Relaxed crystal structures

CaCo3Cu5 (P6/mmm), relaxed in r2SCAN:
{"group": "P6/mmm", "cell": {"a": 4.037, "c": 17.744}, "sites": [["Ca", "2e", 0, 0, 0.1139], ["Co", "2e", 0, 0, 0.4315], ["Co", "4h", "1/3", "2/3", 0.3657], ["Cu", "2c", "1/3", "2/3", 0], ["Cu", "2d", "1/3", "2/3", 0.5], ["Cu", "2e", 0, 0, 0.291], ["Cu", "4h", "1/3", "2/3", 0.2294]]}

CaCo3Cu5 (P3m1), relaxed in r2SCAN:
{"group": "P3m1", "cell": {"a": 4.991, "c": 44.671}, "sites": [["Ca", "1a", 0, 0, 0.005], ["Ca", "1a", 0, 0, 0.0902], ["Ca", "1a", 0, 0, 0.1792], ["Ca", "1a", 0, 0, 0.2693], ["Ca", "1a", 0, 0, 0.3597], ["Ca", "1a", 0, 0, 0.4502], ["Ca", "1a", 0, 0, 0.5413], ["Ca", "1a", 0, 0, 0.6346], ["Cu", "1b", "1/3", "2/3", 0.9946], ["Cu", "1b", "1/3", "2/3", 0.0881], ["Cu", "1b", "1/3", "2/3", 0.1788], ["Cu", "1b", "1/3", "2/3", 0.2692], ["Cu", "1b", "1/3", "2/3", 0.3596], ["Cu", "1b", "1/3", "2/3", 0.45], ["Cu", "1b", "1/3", "2/3", 0.5403], ["Cu", "1b", "1/3", "2/3", 0.6302], ["Cu", "1c", "2/3", "1/3", -0.003], ["Cu", "1c", "2/3", "1/3", 0.0881], ["Cu", "1c", "2/3", "1/3", 0.1788], ["Cu", "1c", "2/3", "1/3", 0.2692], ["Cu", "1c", "2/3", "1/3", 0.3596], ["Cu", "1c", "2/3", "1/3", 0.45], ["Cu", "1c", "2/3", "1/3", 0.5402], ["Cu", "1c", "2/3", "1/3", 0.6304], ["Cu", "3d", 0.4994, 0.5006, 0.0429], ["Cu", "3d", 0.5, 0.5, 0.1336], ["Cu", "3d", 0.5, 0.5, 0.224], ["Cu", "3d", 0.5, 0.5, 0.3144], ["Cu", "3d", 0.5, 0.5, 0.4049], ["Cu", "3d", 0.5, 0.5, 0.4952], ["Cu", "3d", 0.5001, 0.4999, 0.5854], ["Cu", "3d", 0.4996, 0.5004, 0.6756], ["Co", "1b", "1/3", "2/3", 0.7216], ["Co", "3d", 0.8349, 0.1651, 0.7217], ["Co", "1a", 0, 0, 0.7658], ["Co", "3d", 0.5002, 0.4998, 0.7659], ["Co", "1c", "2/3", "1/3", 0.8115], ["Co", "3d", 0.1664, 0.8336, 0.8114], ["Co", "1b", "1/3", "2/3", 0.8563], ["Co", "3d", 0.8335, 0.1665, 0.8566], ["Co", "1a", 0, 0, 0.9025], ["Co", "3d", 0.4993, 0.5007, 0.9017], ["Co", "1c", "2/3", "1/3", 0.945], ["Co", "3d", 0.1673, 0.8327, 0.9473]]}

CaCo3Cu5 (Amm2), relaxed in r2SCAN:
{"group": "Amm2", "cell": {"a": 4.996, "b": 4.008, "c": 72.454}, "sites": [["Ca", "2a", 0, 0, 0], ["Ca", "2b", 0.5, 0, 0.0615], ["Ca", "2a", 0, 0, 0.1222], ["Ca", "2b", 0.5, 0, 0.1829], ["Ca", "2a", 0, 0, 0.2436], ["Ca", "2b", 0.5, 0, 0.3053], ["Cu", "2b", 0.5, 0, 0.5017], ["Cu", "2a", 0, 0, 0.5618], ["Cu", "2b", 0.5, 0, 0.6223], ["Cu", "2a", 0, 0, 0.6829], ["Cu", "2b", 0.5, 0, 0.7434], ["Cu", "2a", 0, 0, 0.8034], ["Cu", "2b", 0.5, 0, 0.9824], ["Cu", "2b", 0.5, 0, 0.0212], ["Cu", "2a", 0, 0, 0.0412], ["Cu", "2a", 0, 0, 0.082], ["Cu", "2b", 0.5, 0, 0.102], ["Cu", "2b", 0.5, 0, 0.1425], ["Cu", "2a", 0, 0, 0.1626], ["Cu", "2a", 0, 0, 0.2032], ["Cu", "2b", 0.5, 0, 0.2232], ["Cu", "2b", 0.5, 0, 0.264], ["Cu", "2a", 0, 0, 0.2839], ["Cu", "2a", 0, 0, 0.3238], ["Cu", "4c", 0.2497, 0, 0.5317], ["Cu", "4c", 0.2503, 0, 0.592], ["Cu", "4c", 0.2499, 0, 0.6526], ["Cu", "4c", 0.25, 0, 0.7132], ["Cu", "4c", 0.2502, 0, 0.7735], ["Cu", "4c", 0.2533, 0, 0.8331], ["Co", "4c", 0.2572, 0, 0.354], ["Co", "2a", 0, 0, 0.8637], ["Co", "2b", 0.5, 0, 0.8635], ["Co", "2a", 0, 0, 0.383], ["Co", "2b", 0.5, 0, 0.3835], ["Co", "4c", 0.25, 0, 0.8929], ["Co", "4c", 0.2482, 0, 0.4126], ["Co", "2a", 0, 0, 0.9225], ["Co", "2b", 0.5, 0, 0.9226], ["Co", "2a", 0, 0, 0.4421], ["Co", "2b", 0.5, 0, 0.4416], ["Co", "4c", 0.2463, 0, 0.9526], ["Co", "4c", 0.2534, 0, 0.4709]]}

CaCo3Cu5 (Imm2), relaxed in r2SCAN:
{"group": "Imm2", "cell": {"a": 24.488, "b": 8.49, "c": 8.135}, "sites": [["Ca", "4c", 0.3996, 0, 0.501], ["Ca", "4c", 0.2014, 0, 0], ["Ca", "4c", 0.3947, 0, 0.0017], ["Ca", "2a", 0, 0, 0.5], ["Co", "2a", 0, 0, 0.1491], ["Cu", "2a", 0, 0, 0.8569], ["Co", "4c", 0.1981, 0, 0.3567], ["Co", "4c", 0.1993, 0, 0.6431], ["Cu", "4d", 0, 0.2972, 0.0002], ["Cu", "8e", 0.0868, 0.148, -0.0013], ["Co", "8e", 0.2166, 0.3669, -0.0011], ["Co", "8e", 0.298, 0.2268, -0.0011], ["Cu", "8e", 0.3885, 0.3493, -0.0004], ["Cu", "4d", 0, 0.3503, 0.5005], ["Cu", "2b", 0, 0.5, 0.2367], ["Cu", "2b", 0, 0.5, 0.7655], ["Co", "4c", 0.099, 0, 0.2498], ["Co", "4c", 0.1025, 0, 0.7484], ["Cu", "4c", 0.2983, 0, 0.2242], ["Cu", "4c", 0.2993, 0, 0.7731], ["Cu", "8e", 0.0502, 0.248, 0.2636], ["Cu", "8e", 0.0503, 0.2467, 0.7367], ["Cu", "8e", 0.1503, 0.2484, 0.2277], ["Cu", "8e", 0.151, 0.2508, 0.7723], ["Co", "8e", 0.2497, 0.2498, 0.2491]]}

CaCo3Cu5 (P3m1), relaxed in r2SCAN:
{"group": "P3m1", "cell": {"a": 4.993, "c": 38.823}, "sites": [["Ca", "1a", 0, 0, 0.0093], ["Ca", "1a", 0, 0, 0.1081], ["Ca", "1a", 0, 0, 0.2105], ["Ca", "1a", 0, 0, 0.3142], ["Ca", "1a", 0, 0, 0.418], ["Ca", "1a", 0, 0, 0.5208], ["Ca", "1a", 0, 0, 0.6206], ["Cu", "1b", "1/3", "2/3", 0.0002], ["Cu", "1b", "1/3", "2/3", 0.1058], ["Cu", "1b", "1/3", "2/3", 0.2101], ["Cu", "1b", "1/3", "2/3", 0.3142], ["Cu", "1b", "1/3", "2/3", 0.4182], ["Cu", "1b", "1/3", "2/3", 0.5224], ["Cu", "1b", "1/3", "2/3", 0.6278], ["Cu", "1c", "2/3", "1/3", 0.0001], ["Cu", "1c", "2/3", "1/3", 0.1058], ["Cu", "1c", "2/3", "1/3", 0.2101], ["Cu", "1c", "2/3", "1/3", 0.3142], ["Cu", "1c", "2/3", "1/3", 0.4182], ["Cu", "1c", "2/3", "1/3", 0.5225], ["Cu", "1c", "2/3", "1/3", 0.6276], ["Cu", "3d", 0.5, 0.5, 0.0538], ["Cu", "3d", 0.5, 0.5, 0.1581], ["Cu", "3d", 0.5, 0.5, 0.2622], ["Cu", "3d", 0.5, 0.5, 0.3662], ["Cu", "3d", 0.5001, 0.4999, 0.4702], ["Cu", "3d", 0.4999, 0.5001, 0.5745], ["Cu", "3d", 0.5008, 0.4992, 0.6808], ["Co", "1a", 0, 0, 0.6925], ["Co", "1b", "1/3", "2/3", 0.7361], ["Co", "3d", 0.8288, 0.1712, 0.7375], ["Co", "1a", 0, 0, 0.788], ["Co", "3d", 0.4993, 0.5007, 0.7886], ["Co", "1c", "2/3", "1/3", 0.8403], ["Co", "3d", 0.1667, 0.8333, 0.8409], ["Co", "1b", "1/3", "2/3", 0.8939], ["Co", "3d", 0.8311, 0.1689, 0.8926], ["Co", "1a", 0, 0, 0.9405], ["Co", "3d", 0.5001, 0.4999, 0.9463]]}

CaCo3Cu5 (P2/m), relaxed in r2SCAN:
{"group": "P2/m", "cell": {"a": 4.947, "b": 3.983, "c": 24.728, "beta": 95.01}, "sites": [["Ca", "2m", 0.133, 0, 0.7273], ["Ca", "2m", 0.2889, 0, 0.0903], ["Co", "2m", 0.0305, 0, 0.4017], ["Co", "2m", 0.2402, 0, 0.4971], ["Co", "2m", 0.4486, 0, 0.5851], ["Co", "2n", 0.1, 0.5, 0.5459], ["Co", "2n", 0.194, 0.5, 0.3643], ["Co", "2n", 0.3988, 0.5, 0.4536], ["Cu", "1b", 0, 0.5, 0], ["Cu", "1e", 0.5, 0.5, 0], ["Cu", "2m", 0.1847, 0, 0.8493], ["Cu", "2m", 0.2373, 0, 0.9706], ["Cu", "2m", 0.3403, 0, 0.2098], ["Cu", "2m", 0.3849, 0, 0.3226], ["Cu", "2n", 0.078, 0.5, 0.1789], ["Cu", "2n", 0.2114, 0.5, 0.9104], ["Cu", "2n", 0.3119, 0.5, 0.6413], ["Cu", "2n", 0.3676, 0.5, 0.268], ["Cu", "2n", 0.4221, 0.5, 0.8212]]}
